Relaxed structures: Fm-3m Pd(111) on Pm-3n V3Sb(110)

10 cells of Pd(111) on 2 of V3Sb(110), with [1-21] along [001]; the film is strained by +2.6% and +0.6% in the plane and −1.3% along its normal. The learned potential PET-MAD placed the film on the substrate, for up to three pairs of terminations. DFT then relaxed up to 6 Å on each side of the interface, with the rest of the substrate held and the rest of the film rigid, and the same atoms of each slab alone.

The interface (Pd60Sb16V48), relaxed in r2SCAN+rVV10:
124
Lattice="4.8986 0 0 0 13.8553 0 0 0 40.32" pbc="T T F"
Sb 0 0.012 7.371
Sb 2.449 3.448 7.376
Sb 0 6.94 7.371
Sb 2.449 10.376 7.376
V 4.897 4.29 8.284
V 2.447 6.103 8.287
V 4.897 11.217 8.284
V 2.447 13.031 8.287
V 1.224 1.73 9.168
V 3.676 1.73 9.168
V 1.224 8.658 9.168
V 3.676 8.657 9.168
V 2.448 4.378 9.949
V 4.897 6.014 9.945
V 2.448 11.306 9.949
V 4.897 12.942 9.945
Sb 0 3.466 10.863
Sb 2.449 6.926 10.864
Sb 0 10.393 10.863
Sb 2.449 13.853 10.864
V 0 0.877 11.699
V 2.449 2.588 11.7
V 0 7.805 11.699
V 2.449 9.516 11.7
V 1.225 5.196 12.568
V 3.674 5.196 12.568
V 1.225 12.123 12.568
V 3.674 12.123 12.568
V 2.449 0.866 13.434
V 0 2.598 13.434
V 2.449 7.794 13.434
V 0 9.526 13.434
Sb 0 0 14.3
Sb 2.449 3.464 14.3
Sb 0 6.928 14.3
Sb 2.449 10.392 14.3
V 0.009 4.345 15.159
V 2.458 6.047 15.159
V 4.889 11.273 15.161
V 2.44 12.974 15.16
V 1.225 1.731 16.029
V 3.673 1.731 16.029
V 1.224 8.66 16.029
V 3.674 8.66 16.029
V 2.48 4.322 16.896
V 0.031 6.069 16.895
V 2.417 11.25 16.897
V 4.866 12.996 16.897
Sb 0.027 3.49 17.727
Sb 2.476 6.9 17.727
Sb 4.87 10.418 17.73
Sb 2.421 13.828 17.73
V 4.884 0.911 18.613
V 2.462 2.553 18.609
V 0.013 7.838 18.609
V 2.434 9.48 18.613
V 1.382 5.134 19.549
V 3.831 5.256 19.549
V 3.513 12.061 19.551
V 1.064 12.184 19.551
V 2.331 0.815 20.297
V 0.107 2.649 20.29
V 2.556 7.741 20.29
V 4.78 9.575 20.297
Pd 4.574 0.074 21.102
Pd 2.763 3.385 21.094
Pd 0.314 7.005 21.094
Pd 2.125 10.316 21.102
Pd 0.283 4.463 21.931
Pd 2.733 5.927 21.931
Pd 4.608 11.389 21.94
Pd 2.159 12.857 21.94
Pd 1.22 1.731 22.297
Pd 3.67 8.659 22.297
Pd 3.667 1.734 23.773
Pd 1.218 8.655 23.772
Pd 3.621 4.461 24.128
Pd 1.172 5.928 24.128
Pd 1.284 11.389 24.132
Pd 3.733 12.855 24.132
Pd 1.236 0.239 24.314
Pd 1.218 3.227 24.312
Pd 3.668 7.163 24.312
Pd 3.686 10.149 24.315
Pd 2.864 0.371 26.366
Pd 0.335 1.727 26.369
Pd 2.85 3.077 26.374
Pd 0.332 4.542 26.415
Pd 2.781 5.847 26.414
Pd 0.4 7.311 26.374
Pd 2.784 8.661 26.369
Pd 0.415 10.017 26.366
Pd 2.808 11.473 26.421
Pd 0.359 12.771 26.421
Pd 4.407 0.344 28.591
Pd 1.958 1.73 28.591
Pd 4.407 3.115 28.591
Pd 1.958 4.501 28.591
Pd 4.407 5.886 28.591
Pd 1.958 7.272 28.591
Pd 4.407 8.658 28.591
Pd 1.958 10.043 28.591
Pd 4.407 11.429 28.591
Pd 1.958 12.814 28.591
Pd 1.132 0.342 30.782
Pd 3.581 1.728 30.782
Pd 1.132 3.113 30.782
Pd 3.581 4.499 30.782
Pd 1.132 5.884 30.782
Pd 3.581 7.27 30.782
Pd 1.132 8.655 30.782
Pd 3.581 10.041 30.782
Pd 1.132 11.426 30.782
Pd 3.581 12.812 30.782
Pd 2.757 0.344 33.001
Pd 0.308 1.73 33.001
Pd 2.757 3.116 33.001
Pd 0.308 4.501 33.001
Pd 2.757 5.887 33.001
Pd 0.308 7.272 33.001
Pd 2.757 8.658 33.001
Pd 0.308 10.043 33.001
Pd 2.757 11.429 33.001
Pd 0.308 12.814 33.001

The strained slab of Fm-3m Pd(111) alone (Pd60), relaxed in r2SCAN+rVV10:
60
Lattice="4.8986 0 0 0 13.8553 0 0 0 25.6" pbc="T T F"
Pd 4.509 0.355 7.297
Pd 2.058 1.74 7.301
Pd 4.511 3.126 7.296
Pd 2.065 4.511 7.296
Pd 4.513 5.897 7.297
Pd 2.064 7.281 7.296
Pd 4.515 8.668 7.296
Pd 2.064 10.054 7.295
Pd 4.511 11.439 7.296
Pd 2.061 12.825 7.299
Pd 1.209 0.347 9.517
Pd 3.66 1.735 9.515
Pd 1.21 3.121 9.514
Pd 3.66 4.507 9.516
Pd 1.212 5.892 9.515
Pd 3.661 7.277 9.516
Pd 1.21 8.663 9.516
Pd 3.66 10.047 9.514
Pd 1.209 11.431 9.515
Pd 3.658 12.818 9.516
Pd 2.814 0.344 11.704
Pd 0.365 1.731 11.704
Pd 2.814 3.115 11.703
Pd 0.365 4.502 11.704
Pd 2.813 5.886 11.704
Pd 0.364 7.272 11.704
Pd 2.813 8.658 11.704
Pd 0.362 10.043 11.704
Pd 2.811 11.428 11.704
Pd 0.363 12.813 11.704
Pd 4.423 0.341 13.895
Pd 1.973 1.726 13.895
Pd 4.423 3.112 13.895
Pd 1.973 4.498 13.895
Pd 4.423 5.883 13.895
Pd 1.973 7.269 13.895
Pd 4.423 8.654 13.895
Pd 1.973 10.04 13.895
Pd 4.423 11.425 13.895
Pd 1.973 12.811 13.895
Pd 1.147 0.339 16.086
Pd 3.597 1.724 16.086
Pd 1.147 3.11 16.086
Pd 3.597 4.495 16.086
Pd 1.147 5.881 16.086
Pd 3.597 7.266 16.086
Pd 1.147 8.652 16.086
Pd 3.597 10.037 16.086
Pd 1.147 11.423 16.086
Pd 3.597 12.809 16.086
Pd 2.773 0.341 18.305
Pd 0.323 1.727 18.305
Pd 2.773 3.112 18.305
Pd 0.323 4.498 18.305
Pd 2.773 5.883 18.305
Pd 0.323 7.269 18.305
Pd 2.773 8.654 18.305
Pd 0.323 10.04 18.305
Pd 2.773 11.425 18.305
Pd 0.323 12.811 18.305

The interface (Pd60Sb16V48), relaxed in r2SCAN+rVV10:
124
Lattice="4.8986 0 0 0 13.8553 0 0 0 40.32" pbc="T T F"
Sb 0.008 0.049 7.091
Sb 0.008 6.977 7.091
V 0.011 4.35 8.146
V 2.455 6.207 8.1
V 0.011 11.277 8.146
V 2.455 13.134 8.1
V 1.218 1.722 8.996
V 3.683 1.723 8.992
V 1.218 8.649 8.996
V 3.683 8.65 8.992
V 2.447 4.355 9.575
V 2.447 11.282 9.575
V 0.001 6.014 9.681
V 0.001 12.941 9.681
Sb 4.898 3.487 10.663
Sb 2.452 6.896 10.672
Sb 4.898 10.414 10.663
Sb 2.452 13.824 10.672
V 0.003 0.889 11.489
V 2.449 2.59 11.457
V 0.003 7.817 11.489
V 2.449 9.518 11.457
V 1.221 5.192 12.377
V 3.682 5.191 12.378
V 1.221 12.12 12.377
V 3.682 12.119 12.378
V 2.449 0.866 13.212
V 0 2.598 13.212
V 2.449 7.794 13.212
V 0 9.526 13.212
Sb 0 0 14.078
Sb 2.449 3.464 14.078
Sb 0 6.928 14.078
Sb 2.449 10.392 14.078
V 0 4.33 14.944
V 2.449 6.062 14.944
V 0 11.257 14.944
V 2.449 12.989 14.944
V 1.228 1.742 15.796
V 3.673 1.742 15.797
V 1.225 8.673 15.805
V 3.675 8.673 15.805
V 2.451 4.354 16.682
V 0.003 6.058 16.686
V 2.449 11.272 16.687
V 4.897 12.976 16.677
Sb 2.448 0.009 17.484
Sb 0.001 3.473 17.524
Sb 2.452 6.952 17.502
Sb 4.898 10.398 17.546
V 0.001 0.902 18.356
V 2.453 2.56 18.442
V 4.898 7.832 18.391
V 2.445 9.5 18.49
V 1.239 5.213 19.227
V 3.682 5.225 19.239
V 3.667 12.16 19.235
V 1.239 12.152 19.252
V 2.453 0.8 20.079
V 4.896 2.525 20.073
V 2.441 7.737 20.13
V 0.019 9.469 20.124
Pd 0.032 6.893 20.799
Pd 0.002 13.841 20.773
Sb 2.444 3.524 21
Sb 2.513 10.502 21.075
Pd 4.891 4.401 21.847
Pd 0.022 11.432 21.849
Pd 2.44 5.922 21.863
Pd 2.459 12.975 21.94
Pd 1.212 1.7 22.366
Pd 3.666 1.703 22.363
Pd 3.522 8.413 22.403
Pd 1.072 8.822 22.402
Pd 4.884 13.448 23.927
Pd 2.425 3.759 24.135
Pd 4.859 5.183 24.367
Pd 2.438 6.585 24.395
Pd 4.878 10.641 24.406
Pd 2.405 12.013 24.412
Pd 2.447 0.848 24.541
Pd 4.887 2.451 24.567
Pd 0.01 7.849 24.565
Pd 2.453 9.356 24.608
Pd 4.068 0.956 26.648
Pd 1.635 2.377 26.644
Pd 3.997 3.774 26.638
Pd 1.575 5.107 26.571
Pd 4.027 12.098 26.569
Pd 1.525 13.431 26.636
Pd 4.02 6.499 26.667
Pd 1.604 7.879 26.706
Pd 4.07 9.309 26.707
Pd 1.57 10.704 26.691
Pd 0.732 0.977 28.852
Pd 3.182 2.362 28.852
Pd 0.732 3.748 28.852
Pd 3.182 5.133 28.852
Pd 0.732 6.519 28.852
Pd 3.182 7.904 28.852
Pd 0.732 9.29 28.852
Pd 3.182 10.675 28.852
Pd 0.732 12.061 28.852
Pd 3.182 13.446 28.852
Pd 2.356 0.975 31.043
Pd 4.805 2.36 31.043
Pd 2.356 3.746 31.043
Pd 4.805 5.131 31.043
Pd 2.356 6.517 31.043
Pd 4.805 7.902 31.043
Pd 2.356 9.288 31.043
Pd 4.805 10.673 31.043
Pd 2.356 12.059 31.043
Pd 4.805 13.444 31.043
Pd 3.981 0.977 33.262
Pd 1.532 2.362 33.262
Pd 3.981 3.748 33.262
Pd 1.532 5.133 33.262
Pd 3.981 6.519 33.262
Pd 1.532 7.904 33.262
Pd 3.981 9.29 33.262
Pd 1.532 10.676 33.262
Pd 3.981 12.061 33.262
Pd 1.532 13.447 33.262
